Relaxed surfaces of Hg2PAs3 (P212121)

Miller indices refer to the conventional cell with roughly a = 5.5 Å, b = 5.6 Å, c = 20.4 Å. A slab's termination, or an adsorbate's site, needn't be the most stable one. Unless it was free, the lattice is the bulk crystal's, which may come from another functional.

A (001) slab (12 As, 8 Hg and 4 P atoms), relaxed in r2SCAN with the first 12 atoms held:
24
Lattice="5.5055 0 0 0 5.6029 0 0 0 32.8136" pbc="T T F"
Hg 2.024 2.153 12.215
P 0.221 3.863 12.676
As 1.258 5.558 13.831
As 4.01 2.847 13.934
P 2.973 4.541 15.089
Hg 4.777 0.648 15.549
Hg 2.171 3.609 17.264
As 0.364 1.692 17.665
As 4.114 2.703 18.963
As 1.391 5.505 18.996
As 5.142 4.494 20.294
Hg 3.335 0.808 20.694
As 2.612 4.129 7.226
Hg 0.82 2.296 7.627
As 1.397 0.013 8.785
As 4.064 2.999 8.771
As 3.087 1.133 10.079
Hg 4.849 4.829 10.552
Hg 0.782 3.431 22.359
P 2.547 1.727 22.879
As 1.405 0.088 24.015
As 4.349 2.665 24.115
Hg 3.692 4.997 25.169
P 5.423 1.189 25.507

A (101) slab (24 As, 16 Hg and 8 P atoms), relaxed in r2SCAN with the first 18 atoms held:
48
Lattice="5.6029 0 0 0 21.1187 0 0 0 26.7878" pbc="T T F"
As 1.109 3.942 11.43
As 2.9 2.39 12.075
As 5.505 12.981 12.084
P 1.062 19.47 12.167
Hg 3.45 16.449 12.334
Hg 3.609 11.106 12.385
P 4.541 8.796 12.593
Hg 4.795 3.858 13.279
As 2.847 7.411 13.293
Hg 1.994 0.243 13.509
As 0.045 17.809 13.495
P 1.74 16.423 14.195
Hg 0.808 14.114 14.403
Hg 0.648 8.771 14.454
P 3.863 5.749 14.621
As 0.098 1.711 14.713
As 2.703 12.239 14.704
As 3.911 0.158 15.358
P 4.668 10.155 7.187
As 2.928 8.825 7.763
Hg 3.713 12.201 8.092
Hg 4.717 5.138 8.972
Hg 0.689 10.29 9.115
As 0.226 2.901 9.389
P 3.735 7.354 9.364
As 2.635 14.001 9.507
As 3.793 1.62 9.955
As 5.529 8.112 10.598
As 4.653 14.791 10.674
As 1.741 12.074 10.76
As 2.646 18.585 10.847
Hg 2.024 6.354 11.008
Hg 4.554 20.481 11.033
Hg 1.752 4.738 15.755
Hg 4.825 18.866 15.78
As 5.447 6.635 15.941
As 4.542 13.146 16.028
As 1.852 10.428 16.114
As 2.727 17.107 16.19
As 0.992 2.481 16.833
As 5.437 11.218 17.28
As 3.027 1.2 17.399
P 0.933 17.865 17.424
Hg 3.49 14.93 17.673
Hg 1.916 20.082 17.816
Hg 0.912 13.019 18.696
As 0.127 16.394 19.025
P 1.866 15.065 19.601

A (001) slab (24 As, 16 Hg and 8 P atoms), relaxed in r2SCAN with the first 28 atoms held:
48
Lattice="5.6029 0 0 0 11.0109 0 0 0 34.5284" pbc="T T F"
Hg 2.153 3.481 12.215
Hg 2.153 8.987 12.215
P 3.863 5.285 12.676
P 3.863 10.79 12.676
As 5.558 4.248 13.831
As 5.558 9.753 13.831
As 2.847 1.495 13.934
As 2.847 7.001 13.934
P 4.541 2.532 15.089
P 4.541 8.037 15.089
Hg 0.648 0.729 15.549
Hg 0.648 6.234 15.549
Hg 3.609 3.335 17.264
Hg 3.609 8.84 17.264
As 1.692 5.142 17.665
As 1.692 10.647 17.665
As 2.703 1.391 18.963
As 5.505 4.114 18.996
As 2.703 6.896 18.963
As 5.505 9.62 18.996
As 4.494 0.364 20.294
As 4.494 5.869 20.294
Hg 0.808 2.171 20.694
Hg 0.808 7.676 20.694
Hg 3.45 4.777 22.409
Hg 3.45 10.282 22.409
P 1.74 2.973 22.87
P 1.74 8.479 22.87
As 4.102 8.43 7.285
Hg 2.232 10.173 7.674
As 3.739 3.668 7.827
As 0.249 4.161 8.579
As 2.873 6.803 8.608
As 2.937 1.59 8.792
As 5.583 9.614 8.893
As 1.052 2.45 10.105
As 1.149 7.879 10.083
Hg 4.723 0.684 10.523
Hg 4.642 6.31 10.505
As 0.097 4.09 24.005
As 0.099 9.627 24.015
As 2.678 1.191 24.129
As 2.659 6.692 24.143
Hg 4.993 7.361 25.183
Hg 4.999 1.871 25.319
P 1.19 0.113 25.506
P 1.162 5.593 25.501
Hg 3.359 3.644 27.035

A (013) slab (36 As, 24 Hg and 12 P atoms), relaxed in r2SCAN with the first 27 atoms held:
72
Lattice="5.5055 0 0 0 26.424 0 0 0 27.089" pbc="T T F"
Hg 2.024 1.919 11.361
Hg 3.335 17.38 11.393
Hg 2.171 21.809 11.373
As 4.114 19.922 11.754
As 1.362 6.81 11.927
Hg 4.924 4.923 12.309
Hg 0.582 9.351 12.288
Hg 4.777 24.813 12.321
As 1.495 14.325 12.924
As 4.01 1.034 12.989
P 0.221 2.651 12.973
As 3.116 6.451 13.533
Hg 3.481 12.558 13.482
P 2.532 16.294 13.496
As 1.391 21.678 13.937
As 2.389 10.262 14.022
As 5.142 20.033 13.983
As 4.144 8.617 14.068
P 5.285 14.001 14.508
Hg 0.729 17.737 14.523
As 0.364 23.844 14.471
P 2.973 1.22 15.031
As 1.258 2.838 15.015
As 4.248 15.97 15.081
Hg 2.024 5.483 15.684
Hg 3.335 20.944 15.716
Hg 2.171 25.373 15.696
As 1.841 3.09 7.131
As 4.155 16.695 7.566
Hg 3.335 14.377 7.99
Hg 0.106 1.417 8.14
Hg 0.428 4.896 8.186
As 1.421 10.693 8.444
As 3.813 24.212 8.543
P 0.319 25.403 8.551
As 2.323 17.747 8.961
Hg 4.959 22.014 9.104
As 3.193 2.749 9.159
P 2.429 12.538 9.291
Hg 3.337 8.974 9.453
As 0.183 16.631 9.544
As 2.22 6.647 9.618
As 3.956 4.988 9.823
Hg 0.581 14.166 10.149
P 5.306 10.372 10.159
As 0.51 20.025 10.226
P 2.93 24.147 10.717
As 1.182 25.7 10.677
As 4.242 12.301 10.794
As 4.153 23.476 16.138
As 1.423 10.51 16.267
Hg 5.198 8.432 16.499
Hg 0.956 13.25 16.545
Hg 4.838 1.821 16.677
As 4.001 4.57 17.313
As 1.478 17.901 17.27
P 0.229 6.15 17.359
As 3.39 10.232 17.647
P 2.561 19.855 17.81
Hg 3.611 16.354 17.899
As 1.403 25.273 18.3
As 2.535 13.923 18.424
Hg 0.72 21.458 18.413
As 5.024 23.747 18.416
As 4.079 12.286 18.777
Hg 2.344 8.295 18.934
As 0.017 0.735 18.95
P 5.407 17.67 19.025
Hg 1.703 2.605 19.112
P 3.044 4.666 19.414
As 4.285 19.618 19.404
As 1.176 6.111 19.51

A (112) slab (36 As, 24 Hg and 12 P atoms), relaxed in r2SCAN with the first 24 atoms held:
72
Lattice="7.8551 0 0 -0.1378 21.8489 0 0 0 23.8377" pbc="T T F"
Hg 1.111 8.269 10.734
As 7.079 6.33 10.985
As 3.216 6.404 11.081
As 2.981 17.171 11.202
As 6.844 17.29 11.18
P 4.909 18.529 11.177
As 7.456 13.046 11.533
As 6.6 2.081 11.636
Hg 5.049 9.791 11.553
Hg 3.966 2.475 11.729
Hg 2.235 13.4 11.728
P 5.152 7.32 11.914
As 1.115 20.957 12.039
Hg 5.947 15.002 12.338
Hg 0.255 4.072 12.352
P 2.739 4.534 12.436
P 3.463 15.401 12.586
Hg 1.094 18.44 12.689
As 1.09 9.7 12.904
As 3.041 11.106 12.864
As 6.948 11.129 12.896
As 7.157 0.125 13.013
As 3.25 0.163 13.005
Hg 5.011 20.118 13.103
As 2.732 7.518 7.056
As 7.046 7.515 7.312
As 2.788 3.322 7.495
As 3.239 14.101 7.484
As 6.866 18.671 7.663
Hg 4.811 8.833 7.845
P 1.03 19.718 8.002
As 5.134 0.613 8.143
As 2.753 18.461 8.123
P 1.075 8.498 8.235
Hg 5.313 15.29 8.32
Hg 0.588 4.242 8.356
Hg 1.7 15.933 8.441
Hg 0.936 10.964 8.616
Hg 3.907 5.37 8.695
P 6.555 5.785 8.803
P 7.188 16.772 8.92
As 6.86 12.647 9.142
Hg 4.957 20.085 9.145
As 3.253 1.69 9.235
As 5.017 11.085 9.224
As 7.002 1.723 9.274
As 3.021 12.474 9.264
Hg 1.098 0.002 9.382
Hg 5.172 6.499 14.391
As 3.125 4.818 14.694
As 7.321 4.832 14.831
As 7.097 15.711 14.811
As 2.935 15.748 14.869
P 1.099 17.14 14.871
Hg 1.286 8.153 15.108
As 3.578 11.625 15.215
As 2.692 0.776 15.295
Hg 7.788 1.206 15.391
Hg 5.047 17.238 15.436
Hg 6.358 12.029 15.632
Hg 4.673 2.36 15.695
As 5.058 19.819 15.734
P 1.327 5.78 15.83
Hg 1.627 13.16 15.787
As 6.772 9.493 16.094
Hg 0.959 19.363 16.123
P 6.807 3.267 16.466
As 4.883 8.306 16.496
P 7.358 14.155 16.488
As 2.936 9.724 16.561
As 3.105 20.772 16.798
As 6.817 20.782 16.969

A (112) slab (36 As, 24 Hg and 12 P atoms), relaxed in r2SCAN with the first 24 atoms held:
72
Lattice="7.8551 0 0 -0.1378 21.8489 0 0 0 23.8377" pbc="T T F"
Hg 1.111 8.269 10.734
As 7.079 6.33 10.985
As 3.216 6.404 11.081
As 2.981 17.171 11.202
As 6.844 17.29 11.18
P 4.909 18.529 11.177
As 7.456 13.046 11.533
As 6.6 2.081 11.636
Hg 5.049 9.791 11.553
Hg 3.966 2.475 11.729
Hg 2.235 13.4 11.728
P 5.152 7.32 11.914
As 1.115 20.957 12.039
Hg 5.947 15.002 12.338
Hg 0.255 4.072 12.352
P 2.739 4.534 12.436
P 3.463 15.401 12.586
Hg 1.094 18.44 12.689
As 1.09 9.7 12.904
As 3.041 11.106 12.864
As 6.948 11.129 12.896
As 7.157 0.125 13.013
As 3.25 0.163 13.005
Hg 5.011 20.118 13.103
As 2.736 7.516 7.049
As 7.06 7.515 7.304
As 2.778 3.314 7.517
As 3.223 14.089 7.476
As 6.854 18.662 7.647
Hg 4.82 8.831 7.821
P 1.018 19.708 8.005
As 5.121 0.608 8.146
P 1.083 8.498 8.235
As 2.73 18.439 8.168
Hg 5.287 15.288 8.319
Hg 0.577 4.24 8.368
Hg 1.654 15.893 8.432
Hg 0.928 10.961 8.606
Hg 3.908 5.373 8.684
P 6.552 5.794 8.803
P 7.164 16.769 8.916
As 6.854 12.645 9.142
Hg 4.948 20.068 9.134
As 3.239 1.674 9.25
As 5.013 11.082 9.219
As 6.994 1.705 9.272
As 3.015 12.47 9.269
Hg 0.962 21.838 9.39
Hg 5.183 6.508 14.385
As 3.123 4.831 14.697
As 7.313 4.833 14.817
As 7.086 15.701 14.813
As 2.933 15.741 14.868
P 1.093 17.128 14.868
Hg 1.274 8.164 15.122
As 3.568 11.622 15.219
As 2.687 0.757 15.299
Hg 7.758 1.111 15.469
Hg 5.041 17.239 15.462
Hg 6.342 12.033 15.625
Hg 4.664 2.351 15.677
As 5.079 19.81 15.726
P 1.319 5.779 15.824
Hg 1.615 13.156 15.789
As 6.737 9.479 16.051
Hg 0.986 19.339 16.149
P 6.803 3.257 16.43
As 4.857 8.297 16.505
P 7.349 14.148 16.495
As 2.92 9.73 16.576
As 3.132 20.758 16.801
As 6.842 20.746 17.007

A (103) slab (36 As, 24 Hg and 12 P atoms), relaxed in r2SCAN with the first 26 atoms held:
72
Lattice="5.6029 0 0 0 26.2389 0 0 0 26.724" pbc="T T F"
As 5.558 7.09 11.098
As 2.756 20.14 11.348
Hg 3.45 17.554 11.809
Hg 4.955 21.878 11.769
Hg 4.795 2.194 11.851
As 2.703 12.745 12.271
As 3.911 24.209 12.252
As 0.098 25.89 12.291
As 1.692 10.631 12.817
Hg 0.808 14.581 12.755
P 1.062 20.384 12.88
P 4.541 6.987 13.223
As 2.847 5.437 13.302
As 0.045 18.327 13.422
P 1.74 16.777 13.501
P 3.863 3.379 13.844
As 4.494 13.132 13.907
Hg 3.609 9.183 13.969
As 2.9 24.113 14.433
As 5.505 11.019 14.453
As 1.109 25.794 14.472
Hg 0.648 6.21 14.915
Hg 1.994 21.57 14.873
Hg 2.153 1.886 14.955
As 5.558 3.624 15.376
As 2.756 16.674 15.626
As 2.451 23.727 6.741
As 3.845 1.478 7.774
As 0.268 2.883 7.795
As 2.766 16.173 7.798
Hg 3.501 21.663 7.83
Hg 4.486 25.136 7.802
As 1.497 14.167 8.237
Hg 4.723 5.05 8.404
P 1.036 23.93 8.567
As 2.821 8.867 8.808
Hg 1.014 17.851 8.777
P 4.181 10.482 9.231
P 1.805 20.228 9.198
As 0.162 21.825 9.204
Hg 3.385 12.954 9.525
As 4.441 16.584 9.612
P 3.734 6.896 9.71
As 3.005 1.315 10.035
As 1.119 2.89 10.102
As 5.512 14.485 10.127
Hg 1.996 25.054 10.574
Hg 2.084 5.192 10.759
Hg 0.302 9.794 10.834
Hg 3.104 13.969 15.89
Hg 4.885 18.572 15.965
Hg 4.798 24.948 16.15
As 2.711 9.279 16.597
As 3.92 20.873 16.622
As 0.203 22.448 16.689
P 0.932 16.867 17.014
As 1.64 7.18 17.112
Hg 0.583 10.81 17.199
As 2.964 1.939 17.52
P 4.607 3.535 17.526
P 1.38 13.282 17.493
Hg 3.815 5.913 17.947
As 0.02 14.897 17.916
P 3.838 26.072 18.157
Hg 1.922 18.714 18.32
As 4.298 9.596 18.487
Hg 0.699 2.101 18.894
As 5.567 7.591 18.926
As 3.07 20.881 18.929
Hg 1.684 24.867 18.922
As 1.044 22.286 18.95
As 5.252 0.037 19.983
